Relaxed point defects in DySbAsBiSe6 (P21/m)

Each is one defect in a periodic cell, named by the atoms that it adds and removes. Nearby atoms may have rearranged, and its site needn't be the most stable one. Unless it was free, the lattice is the bulk crystal's, which may come from another functional.

One interstitial O atom (As4Bi4Dy4OSb4Se24), relaxed in r2SCAN+rVV10 with the lattice free:
41
Lattice="0 7.9732 0 0.2057 0 11.477 11.7109 -19.933 0.0334" pbc="T T T"
Bi 1.778 -1.036 0.106
Bi 1.778 3.021 0.106
Se 7.223 -8.915 0.596
Se 7.223 -5.046 0.596
Se 11.172 -16.931 1.652
Se 11.172 -12.977 1.652
Dy 5.841 -2.994 1.898
Se 2.729 -2.994 2.149
Dy 5.84 -6.981 2.164
Se 2.715 0.992 2.229
Se 8.478 -10.967 3.268
Se 8.515 -6.981 3.338
As 0.867 4.979 3.705
As 0.81 0.992 3.76
Se 5.368 -4.927 4.123
Se 5.368 -1.062 4.123
Sb 7.848 -12.955 4.993
Sb 7.848 -8.979 4.993
Se 1.558 -1.001 5.109
Se 1.558 2.985 5.109
Se 10.392 -14.954 6.44
Se 10.372 -10.967 6.426
Sb 4.168 0.992 6.415
Sb 4.153 -2.994 6.542
Se 6.687 -6.981 7.101
Se 6.652 -10.967 7.299
As 11.101 -16.95 7.815
As 11.101 -12.958 7.815
Se 3.538 -5.037 8.173
Se 3.539 -0.951 8.173
Se 9.251 -12.95 9.39
Dy 6.214 -8.987 9.439
Se 9.251 -8.985 9.39
Dy 6.214 -4.974 9.439
O 5.661 -6.981 9.891
Se 0.693 0.992 9.95
Se 0.684 4.979 9.912
Se 4.712 -2.994 10.823
Se 4.42 -6.981 11.292
Bi 10.023 -14.954 11.454
Bi 10.078 -10.967 11.503
